Relaxed crystal structures

Si (R-3), relaxed in PBE:
{"group": "R-3", "cell": {"a": 9.443, "c": 5.664}, "sites": [["Si", "6c", 0, 0, 0.286], ["Si", "18f", 0.2315, -0.0352, 0.2469]]}

Si (I41/amd), relaxed in PBE:
{"group": "I4_1/amd", "origin": 1, "cell": {"a": 4.81, "c": 2.655}, "sites": [["Si", "4a", 0, 0, 0]]}

Si (I41/a), relaxed in PBE:
{"group": "I4_1/a", "origin": 2, "cell": {"a": 6.678, "c": 6.522}, "sites": [["Si", "16f", 0.0964, -0.0994, 0.1166]]}

Si (P6/mmm), relaxed in PBE:
{"group": "P6/mmm", "cell": {"a": 2.651, "c": 2.481}, "sites": [["Si", "1a", 0, 0, 0]]}

Si (I4/mmm), relaxed in PBE:
{"group": "I4/mmm", "cell": {"a": 3.378, "c": 6.181}, "sites": [["Si", "4e", 0, 0, 0.1914]]}

Si (P43212), relaxed in PBE:
{"group": "P4_32_12", "cell": {"a": 5.677, "c": 6.832}, "sites": [["Si", "4a", 0.0811, 0.0811, 0], ["Si", "8b", 0.1652, 0.3716, 0.2412]]}

Si (C2/c), no spin, relaxed in PBE:
{"group": "C2/c", "cell": {"a": 3.767, "b": 46.025, "c": 3.671, "beta": 95.28}, "sites": [["Si", "4e", 0, 0.0156, 0.25], ["Si", "4e", 0, 0.5458, 0.25], ["Si", "4e", 0, 0.4231, 0.25], ["Si", "4e", 0, 0.8924, 0.25], ["Si", "4e", 0, 0.1424, 0.25], ["Si", "4e", 0, 0.3432, 0.25], ["Si", "8f", 0.7785, 0.2003, 0.4744], ["Si", "4e", 0, 0.2558, 0.25]]}

Si (R-3), relaxed in PBE:
{"group": "R-3", "cell": {"a": 9.259, "c": 12.078}, "sites": [["Si", "3a", 0, 0, 0], ["Si", "6c", 0, 0, 0.1953], ["Si", "6c", 0, 0, 0.3989], ["Si", "18f", -0.235, 0.0282, 0.1297], ["Si", "18f", -0.2397, 0.0286, 0.6288]]}

Si (C2/c), relaxed in PBE:
{"group": "C2/c", "cell": {"a": 6.626, "b": 9.43, "c": 5.653, "beta": 125.87}, "sites": [["Si", "4e", 0, 0.9908, 0.25], ["Si", "4e", 0, 0.7407, 0.25], ["Si", "8f", 0.3458, 0.1432, 0.498]]}

Si (Ibam), relaxed in PBE:
{"group": "Ibam", "cell": {"a": 8.025, "b": 3.928, "c": 6.966}, "sites": [["Si", "4a", 0, 0, 0.25], ["Si", "8j", 0.1643, 0.2426, 0]]}

Si (I-42d), no spin, relaxed in PBE:
{"group": "I-42d", "cell": {"a": 7.765, "c": 3.999}, "sites": [["Si", "4a", 0, 0, 0], ["Si", "8d", 0.1642, 0.25, 0.125]]}

Si (I-42d), no spin, relaxed in PBE:
{"group": "I-42d", "cell": {"a": 4.008, "c": 13.49}, "sites": [["Si", "4a", 0, 0, 0], ["Si", "8d", 0.336, 0.25, 0.125]]}

Si (C2221), no spin, relaxed in PBE:
{"group": "C222_1", "cell": {"a": 10.717, "b": 3.9, "c": 10.334}, "sites": [["Si", "8c", 0.8424, 0.149, 0.1057], ["Si", "8c", 0.0457, 0.4067, 0.1083], ["Si", "8c", 0.1522, 0.9033, 0.1808]]}

Si (Pm), relaxed in PBE:
{"group": "Pm", "cell": {"a": 3.864, "b": 3.815, "c": 25.867, "beta": 90.35}, "sites": [["Si", "1a", 0, 0, 0], ["Si", "1a", 0.0009, 0, 0.7865], ["Si", "1a", 0.0086, 0, 0.2126], ["Si", "1a", 0.0129, 0, 0.6387], ["Si", "1a", 0.0171, 0, 0.4252], ["Si", "1a", 0.5022, 0, 0.0528], ["Si", "1a", 0.5028, 0, 0.8398], ["Si", "1a", 0.5085, 0, 0.6939], ["Si", "1a", 0.5108, 0, 0.2654], ["Si", "1a", 0.5193, 0, 0.478], ["Si", "1b", 0.0064, 0.5, 0.1591], ["Si", "1b", 0.0152, 0.5, 0.3717], ["Si", "1b", 0.0248, 0.5, 0.5843], ["Si", "1b", 0.4945, 0.5, 0.8937], ["Si", "1b", 0.5042, 0.5, 0.1063], ["Si", "1b", 0.513, 0.5, 0.3189], ["Si", "1b", 0.5221, 0.5, 0.5315], ["Si", "1b", 0.8205, 0.5, 0.7335], ["Si", "1b", 0.9966, 0.5, 0.9465]]}
